Relaxed structures from a DFT study of the As vacancy at the Ga core of the 30° Shockley partial in GaAs (F-43m)

They can include metastable forms and reference structures, such as a clean host or a free molecule. Learned potentials proposed many of the starting structures, and made any amorphous part.

The defect in the dipole's cell (As287Ga288, charge +1), relaxed in r2SCAN:
575
Lattice="21.4436 -19.6645 0.9696 20.3312 19.6645 -0.8532 0 0 16.0337" pbc="T T T"
As 12.496 9.401 -0.355
Ga 28.724 10.228 -0.294
As 17.196 6.133 -0.183
As 24.152 6.125 -0.157
Ga 19.517 6.943 -0.152
Ga 26.456 6.938 -0.221
As 19.489 9.395 -0.164
As 26.428 9.389 -0.216
Ga 14.831 10.211 -0.231
Ga 21.806 10.209 -0.161
As 14.858 12.674 -0.206
Ga 24.116 13.478 -0.155
Ga 17.262 3.682 -0.118
As 21.806 12.663 -0.125
Ga 17.191 13.489 -0.134
As 17.252 15.945 -0.051
As 24.137 15.932 -0.079
Ga 19.583 16.78 -0.024
As 12.972 -0.457 0.142
Ga 15.217 0.413 0.054
Ga 28.737 0.531 0.212
Ga 12.99 -2.917 0.287
Ga 26.852 -2.895 0.293
As 29.293 -6.96 0.422
Ga 10.732 -6.303 0.466
Ga 31.639 -6.162 0.537
As 10.759 -3.895 0.475
As 31.695 -3.666 0.505
As 8.393 -7.004 0.592
Ga 6.1 -2.901 0.717
Ga 34.064 -2.803 0.871
As 6.137 -0.427 0.857
Ga 3.898 0.441 0.962
As 41.2 -0.42 1.086
Ga 38.904 0.415 1.136
As 4.216 2.883 1.202
As 34.167 -0.363 1.267
Ga 6.579 3.681 1.268
As 6.634 6.139 1.372
Ga 34.495 3.753 1.489
As 34.525 6.192 1.525
Ga 8.98 6.917 1.563
Ga 11.333 10.222 1.634
As 11.428 2.807 1.685
As 32.192 3.004 1.659
As 13.69 6.128 1.726
Ga 29.912 6.996 1.658
As 29.892 9.435 1.684
As 9.582 -0.621 1.764
Ga 13.745 3.671 1.8
Ga 27.668 3.682 1.848
As 27.624 6.135 1.774
Ga 16.019 6.943 1.808
Ga 22.991 6.94 1.848
As 16.002 9.4 1.787
As 22.961 9.391 1.839
Ga 18.328 10.213 1.838
Ga 25.271 10.203 1.797
As 25.263 12.654 1.831
As 30.092 -0.439 1.94
As 18.434 2.858 1.911
As 25.374 2.857 1.907
Ga 20.744 3.673 1.92
As 20.68 6.125 1.861
As 18.34 12.67 1.873
Ga 20.661 13.489 1.89
As 20.708 15.944 1.973
Ga 23.025 16.775 1.954
As 16.283 -0.415 2.114
As 23.186 -0.429 2.062
Ga 11.768 0.393 2.077
Ga 18.58 0.41 2.068
Ga 25.463 0.41 2.061
As 18.72 -16.789 2.196
Ga 21.035 -15.96 2.168
As 21.101 -13.505 2.247
As 21.04 -3.689 2.195
Ga 16.412 -2.868 2.217
Ga 23.35 -2.878 2.204
Ga 16.498 -12.667 2.305
Ga 23.422 -12.69 2.261
As 16.502 -10.219 2.33
As 23.445 -10.233 2.292
Ga 18.811 -9.407 2.289
Ga 25.77 -9.427 2.34
As 18.789 -6.954 2.274
As 25.761 -6.968 2.317
Ga 14.158 -6.158 2.349
Ga 21.099 -6.142 2.262
As 14.12 -3.704 2.306
As 28.038 -3.705 2.323
Ga 28.087 -6.166 2.4
Ga 9.558 -3.009 2.406
Ga 30.347 -2.869 2.367
Ga 32.2 0.675 2.368
As 30.449 -10.271 2.495
Ga 11.878 -9.44 2.459
As 11.864 -6.998 2.491
As 32.81 -6.969 2.573
Ga 7.234 -6.197 2.61
As 7.251 -3.754 2.667
Ga 7.49 0.412 2.746
Ga 35.149 -6.162 2.763
As 35.207 -3.703 2.857
Ga 37.561 -2.889 2.939
As 2.824 -0.424 2.968
Ga 0.538 0.421 3.024
As 37.791 -0.436 3.139
Ga 35.515 0.372 3.232
As 7.794 2.825 3.261
As 35.617 2.86 3.445
Ga 10.169 3.58 3.611
As 10.163 6.065 3.6
Ga 33.382 6.994 3.551
Ga 31.088 3.857 3.674
As 31.051 6.268 3.667
Ga 12.494 6.919 3.707
As 12.499 9.392 3.664
Ga 28.737 10.228 3.708
As 14.93 2.854 3.849
As 28.846 2.863 3.825
As 17.191 6.125 3.829
As 24.158 6.128 3.85
Ga 26.463 6.948 3.791
As 19.49 9.395 3.845
As 26.434 9.399 3.788
Ga 14.83 10.213 3.781
Ga 21.807 10.212 3.849
As 14.852 12.676 3.813
As 21.915 2.855 3.935
Ga 17.256 3.671 3.898
Ga 24.214 3.678 3.911
Ga 19.513 6.939 3.86
As 21.816 12.669 3.883
Ga 17.184 13.486 3.883
Ga 24.13 13.489 3.853
As 24.179 15.948 3.927
Ga 28.908 0.387 3.974
As 17.239 15.942 3.976
Ga 19.566 16.775 3.994
As 19.758 -0.419 4.071
As 26.627 -0.424 4.067
Ga 15.066 0.41 4.092
Ga 22.042 0.407 4.06
As 22.178 -16.783 4.167
Ga 17.579 -15.961 4.221
Ga 24.508 -15.956 4.182
As 17.578 -3.69 4.22
As 24.524 -3.697 4.232
Ga 19.878 -2.87 4.191
As 12.74 -0.435 4.199
As 17.638 -13.503 4.292
As 24.58 -13.501 4.269
Ga 19.949 -12.684 4.261
Ga 26.913 -12.693 4.335
As 19.964 -10.227 4.291
Ga 15.351 -9.41 4.347
Ga 22.28 -9.414 4.292
As 15.329 -6.962 4.339
As 22.264 -6.959 4.275
Ga 24.582 -6.152 4.306
Ga 17.632 -6.142 4.281
Ga 12.945 -2.884 4.3
Ga 26.833 -2.869 4.284
As 13.051 -10.237 4.431
As 26.948 -10.23 4.358
As 29.298 -6.947 4.426
As 31.664 -3.595 4.419
Ga 29.283 -9.422 4.47
Ga 10.674 -6.14 4.483
Ga 31.627 -6.082 4.518
As 10.64 -3.66 4.498
As 8.385 -6.99 4.597
Ga 6.167 -2.901 4.72
As 6.406 -0.437 4.816
Ga 34.051 -2.839 4.855
Ga 4.077 0.416 4.937
Ga 32.255 0.654 4.853
As 41.155 -0.425 5.123
Ga 38.874 0.419 5.193
As 4.243 2.872 5.201
As 34.38 -0.425 5.257
Ga 6.593 3.672 5.262
As 6.644 6.134 5.369
Ga 34.514 3.759 5.469
As 34.536 6.198 5.534
As 32.23 2.981 5.618
Ga 8.985 6.922 5.564
Ga 11.326 10.248 5.634
As 11.386 2.784 5.717
As 13.679 6.111 5.743
Ga 29.902 7.019 5.694
As 29.89 9.452 5.704
Ga 13.725 3.647 5.82
Ga 27.668 3.691 5.815
As 27.619 6.144 5.786
Ga 16.011 6.935 5.818
As 15.998 9.394 5.796
As 22.962 9.388 5.847
Ga 18.326 10.208 5.847
Ga 25.271 10.199 5.806
As 25.258 12.648 5.843
As 30.245 -0.355 5.926
As 18.443 2.858 5.921
As 25.375 2.86 5.916
Ga 20.753 3.672 5.932
As 20.684 6.124 5.87
Ga 22.995 6.936 5.858
As 18.342 12.665 5.882
Ga 20.663 13.488 5.896
As 20.715 15.944 5.976
Ga 23.031 16.781 5.951
As 16.312 -0.419 6.069
As 23.191 -0.423 6.08
Ga 18.605 0.41 6.058
Ga 25.472 0.411 6.059
As 18.715 -16.784 6.212
Ga 21.031 -15.955 6.183
As 21.038 -3.687 6.211
Ga 16.417 -2.871 6.215
Ga 23.345 -2.873 6.216
As 21.1 -13.5 6.258
Ga 16.506 -12.663 6.312
Ga 23.42 -12.679 6.271
As 16.505 -10.214 6.344
As 23.449 -10.223 6.3
Ga 18.813 -9.403 6.301
Ga 25.774 -9.412 6.349
As 18.789 -6.952 6.289
As 25.774 -6.952 6.323
Ga 14.165 -6.158 6.345
Ga 21.099 -6.14 6.274
As 14.124 -3.706 6.285
As 28.075 -3.663 6.303
Ga 30.397 -2.786 6.329
Ga 11.629 0.383 6.273
Ga 11.88 -9.438 6.434
As 11.868 -6.998 6.433
Ga 28.099 -6.127 6.396
As 30.45 -10.266 6.499
As 32.791 -6.938 6.559
Ga 7.229 -6.211 6.628
Ga 9.525 -3.007 6.622
As 7.226 -3.771 6.712
Ga 35.132 -6.15 6.779
As 35.177 -3.692 6.877
As 2.859 -0.416 6.916
Ga 7.348 0.433 6.945
Ga 37.529 -2.877 6.956
Ga 0.567 0.422 6.996
As 37.716 -0.419 7.189
As 9.516 -0.614 7.253
Ga 35.434 0.452 7.304
As 7.757 2.853 7.289
As 35.603 2.907 7.463
Ga 10.148 3.601 7.634
Ga 31.085 3.754 7.646
As 10.154 6.081 7.611
Ga 33.376 7.004 7.556
As 31.07 6.201 7.658
Ga 12.487 6.934 7.715
As 12.492 9.411 7.667
Ga 28.724 10.232 7.721
As 28.818 2.894 7.815
As 17.198 6.133 7.836
Ga 26.46 6.944 7.802
As 26.429 9.393 7.799
Ga 14.829 10.217 7.789
As 14.852 12.679 7.817
Ga 28.975 0.449 7.873
As 14.951 2.852 7.856
As 21.922 2.852 7.95
Ga 17.264 3.683 7.902
Ga 24.225 3.671 7.923
As 24.157 6.123 7.863
Ga 19.518 6.943 7.867
As 19.491 9.395 7.854
Ga 21.807 10.209 7.857
As 21.807 12.663 7.892
Ga 17.186 13.491 7.888
Ga 24.117 13.477 7.862
As 24.138 15.931 7.939
As 26.693 -0.406 8.037
As 17.244 15.947 7.975
Ga 19.577 16.781 7.999
As 19.755 -0.41 8.098
Ga 15.217 0.414 8.075
Ga 22.067 0.403 8.092
As 22.186 -16.783 8.171
Ga 17.581 -15.953 8.238
Ga 24.517 -15.957 8.182
As 17.571 -3.68 8.233
As 24.54 -3.684 8.234
Ga 19.875 -2.861 8.205
As 12.972 -0.456 8.16
As 17.641 -13.497 8.303
As 24.584 -13.501 8.269
Ga 19.951 -12.68 8.272
Ga 26.919 -12.699 8.337
As 19.97 -10.224 8.3
Ga 22.285 -9.408 8.301
As 22.273 -6.953 8.283
Ga 17.626 -6.134 8.292
Ga 24.59 -6.138 8.307
Ga 12.991 -2.916 8.305
Ga 26.853 -2.852 8.258
As 13.033 -10.212 8.439
As 26.949 -10.233 8.363
Ga 15.343 -9.405 8.357
As 15.318 -6.954 8.351
As 29.293 -6.94 8.427
As 31.645 -3.589 8.418
Ga 29.281 -9.416 8.474
Ga 10.733 -6.301 8.483
Ga 31.618 -6.07 8.518
As 10.76 -3.893 8.491
As 8.394 -7.001 8.607
Ga 6.101 -2.901 8.734
Ga 34 -2.808 8.87
As 6.137 -0.427 8.875
Ga 3.898 0.442 8.982
As 41.198 -0.42 9.122
Ga 38.902 0.414 9.19
As 4.217 2.885 9.22
As 34.188 -0.367 9.252
Ga 6.58 3.685 9.285
As 6.635 6.143 9.389
Ga 34.492 3.76 9.501
As 34.532 6.2 9.54
Ga 8.98 6.926 9.579
Ga 11.324 10.255 9.647
As 11.428 2.808 9.701
As 32.186 3.039 9.664
As 13.69 6.13 9.742
Ga 29.911 7.012 9.673
As 29.895 9.448 9.701
As 9.582 -0.621 9.779
Ga 13.744 3.673 9.817
Ga 27.689 3.692 9.844
As 27.629 6.146 9.794
Ga 16.018 6.946 9.825
As 16.002 9.403 9.804
Ga 25.273 10.204 9.814
As 25.265 12.654 9.848
As 30.012 -0.384 9.92
As 18.438 2.858 9.929
As 25.401 2.858 9.928
Ga 20.749 3.674 9.938
As 20.683 6.125 9.878
Ga 22.994 6.94 9.865
As 22.964 9.391 9.856
Ga 18.328 10.214 9.855
As 18.34 12.67 9.891
Ga 20.661 13.488 9.908
As 20.709 15.943 9.991
Ga 23.025 16.775 9.972
As 16.286 -0.414 10.133
As 23.298 -0.405 10.098
Ga 11.766 0.395 10.093
Ga 18.584 0.41 10.09
Ga 25.631 0.412 10.099
As 18.721 -16.787 10.222
Ga 21.036 -15.958 10.191
As 21.062 -3.676 10.216
Ga 16.415 -2.865 10.236
Ga 23.374 -2.855 10.223
Ga 32.162 0.666 10.184
As 21.103 -13.502 10.267
Ga 16.503 -12.661 10.321
Ga 23.423 -12.686 10.279
As 16.508 -10.212 10.348
As 23.449 -10.228 10.308
Ga 18.817 -9.399 10.306
As 25.768 -6.958 10.328
As 18.799 -6.946 10.293
Ga 21.111 -6.129 10.279
As 14.122 -3.701 10.324
As 28.045 -3.68 10.303
Ga 30.334 -2.78 10.293
Ga 25.772 -9.417 10.354
Ga 14.161 -6.154 10.367
Ga 28.088 -6.136 10.398
Ga 9.558 -3.009 10.423
As 30.448 -10.259 10.508
Ga 11.881 -9.433 10.476
As 11.866 -6.992 10.508
As 32.791 -6.923 10.563
Ga 7.236 -6.198 10.627
As 7.252 -3.755 10.684
Ga 35.135 -6.142 10.781
Ga 7.492 0.413 10.762
As 35.178 -3.684 10.864
Ga 37.537 -2.881 10.957
As 2.825 -0.425 10.99
Ga 0.54 0.42 11.05
As 37.724 -0.426 11.177
Ga 35.422 0.375 11.286
As 7.795 2.826 11.277
As 35.6 2.86 11.464
Ga 10.17 3.583 11.627
As 10.164 6.069 11.614
Ga 33.391 7.007 11.566
Ga 31.076 3.891 11.695
As 31.064 6.294 11.679
Ga 12.493 6.926 11.72
As 12.496 9.402 11.67
Ga 28.739 10.229 11.728
As 28.865 2.874 11.818
As 17.191 6.126 11.844
Ga 26.468 6.952 11.804
As 26.436 9.402 11.808
Ga 14.828 10.219 11.796
As 14.847 12.684 11.824
As 14.929 2.854 11.864
As 21.923 2.856 11.949
Ga 17.255 3.672 11.912
Ga 24.223 3.679 11.914
As 24.163 6.13 11.866
Ga 19.513 6.94 11.874
As 19.491 9.395 11.86
Ga 21.809 10.212 11.864
As 21.818 12.668 11.898
Ga 17.181 13.49 11.898
Ga 24.132 13.488 11.87
As 24.181 15.947 11.943
As 17.233 15.945 11.986
Ga 19.562 16.776 12.008
As 19.779 -0.414 12.083
As 26.893 -0.345 12.138
Ga 15.061 0.41 12.105
Ga 22.074 0.405 12.057
As 22.18 -16.783 12.187
Ga 17.569 -15.963 12.242
Ga 24.51 -15.954 12.2
As 17.586 -3.686 12.237
As 24.57 -3.665 12.249
Ga 19.887 -2.865 12.206
As 12.736 -0.435 12.215
Ga 29.35 0.431 12.186
As 17.635 -13.503 12.31
As 24.582 -13.498 12.286
Ga 19.947 -12.681 12.279
As 19.969 -10.222 12.308
Ga 22.287 -9.403 12.308
As 22.281 -6.944 12.292
Ga 17.638 -6.137 12.297
Ga 24.602 -6.126 12.315
Ga 12.944 -2.883 12.316
Ga 26.879 -2.793 12.257
Ga 26.914 -12.689 12.352
As 13.058 -10.227 12.448
As 26.95 -10.225 12.372
Ga 15.357 -9.403 12.364
As 15.334 -6.957 12.356
As 29.295 -6.934 12.432
As 31.66 -3.532 12.407
Ga 29.284 -9.416 12.486
Ga 10.674 -6.138 12.5
Ga 31.621 -6.068 12.531
As 10.64 -3.659 12.515
As 8.386 -6.989 12.616
Ga 6.17 -2.902 12.736
Ga 31.956 0.648 12.684
As 6.412 -0.438 12.833
Ga 34.051 -2.811 12.881
Ga 4.084 0.415 12.952
As 41.137 -0.424 13.14
Ga 38.848 0.416 13.209
As 4.246 2.872 13.218
As 34.144 -0.385 13.277
Ga 6.595 3.672 13.278
As 6.645 6.134 13.385
Ga 34.483 3.734 13.484
As 34.522 6.18 13.55
As 32.197 2.93 13.622
Ga 8.986 6.92 13.579
Ga 11.329 10.242 13.646
As 11.386 2.784 13.732
Ga 29.907 7.013 13.711
As 29.892 9.448 13.724
Ga 13.724 3.648 13.834
Ga 27.665 3.687 13.778
As 13.678 6.111 13.754
As 27.623 6.141 13.803
Ga 16.01 6.935 13.832
As 15.998 9.394 13.809
Ga 25.271 10.199 13.824
As 18.441 2.859 13.933
As 25.376 2.862 13.928
Ga 20.751 3.674 13.939
As 20.683 6.125 13.884
Ga 22.994 6.938 13.869
As 22.962 9.389 13.864
Ga 18.326 10.208 13.861
As 25.259 12.648 13.862
As 18.343 12.665 13.894
Ga 20.664 13.487 13.91
Ga 25.509 0.411 13.999
As 20.716 15.943 13.987
Ga 23.033 16.781 13.965
As 16.309 -0.42 14.078
As 23.218 -0.419 14.083
Ga 18.6 0.41 14.058
As 18.709 -16.787 14.23
Ga 21.027 -15.955 14.2
As 21.049 -3.685 14.226
Ga 16.415 -2.871 14.228
Ga 23.359 -2.867 14.221
As 21.099 -13.499 14.275
Ga 16.494 -12.673 14.329
Ga 23.42 -12.677 14.288
As 23.451 -10.219 14.317
Ga 18.811 -9.406 14.318
As 18.791 -6.952 14.305
As 25.775 -6.945 14.342
Ga 21.103 -6.138 14.288
As 14.123 -3.707 14.301
As 28.062 -3.647 14.33
Ga 11.627 0.383 14.289
As 16.502 -10.221 14.36
Ga 25.78 -9.412 14.365
As 11.868 -6.999 14.45
Ga 14.165 -6.159 14.361
Ga 28.109 -6.15 14.42
As 30.451 -10.266 14.513
Ga 11.88 -9.439 14.451
Ga 30.461 -3.247 14.459
As 32.793 -6.94 14.57
Ga 7.229 -6.211 14.646
Ga 9.525 -3.007 14.64
As 7.226 -3.772 14.729
Ga 35.135 -6.148 14.795
As 35.183 -3.686 14.888
As 2.862 -0.417 14.927
Ga 37.535 -2.87 14.969
Ga 0.57 0.42 15.002
Ga 7.35 0.433 14.962
As 37.653 -0.41 15.191
As 9.517 -0.614 15.272
Ga 35.341 0.447 15.291
As 7.758 2.852 15.306
As 35.585 2.899 15.478
Ga 10.148 3.599 15.65
As 10.155 6.078 15.626
Ga 33.369 6.992 15.572
Ga 31.11 3.72 15.662
As 31.065 6.174 15.679
Ga 12.49 6.926 15.728
As 28.816 2.898 15.813
As 14.95 2.852 15.87
Ga 24.214 3.675 15.927
As 21.913 2.854 15.96
As 26.58 -0.456 16.067
As 19.735 -0.414 16.097
Ga 22.036 0.405 16.07
As 22.187 -16.785 16.183
Ga 24.517 -15.959 16.197
As 17.566 -3.685 16.246
Ga 19.87 -2.865 16.213
Ga 17.568 -15.96 16.251
As 17.633 -13.503 16.319
As 24.583 -13.503 16.285
Ga 19.945 -12.684 16.288
As 19.967 -10.228 16.317
Ga 22.282 -9.414 16.319
As 22.268 -6.959 16.3
Ga 24.586 -6.151 16.332
Ga 17.621 -6.139 16.306
As 24.533 -3.696 16.252
Ga 26.918 -12.705 16.353
As 26.947 -10.24 16.381
Ga 15.338 -9.412 16.372
As 15.315 -6.96 16.366
As 13.027 -10.223 16.456
Ga 29.28 -9.438 16.494
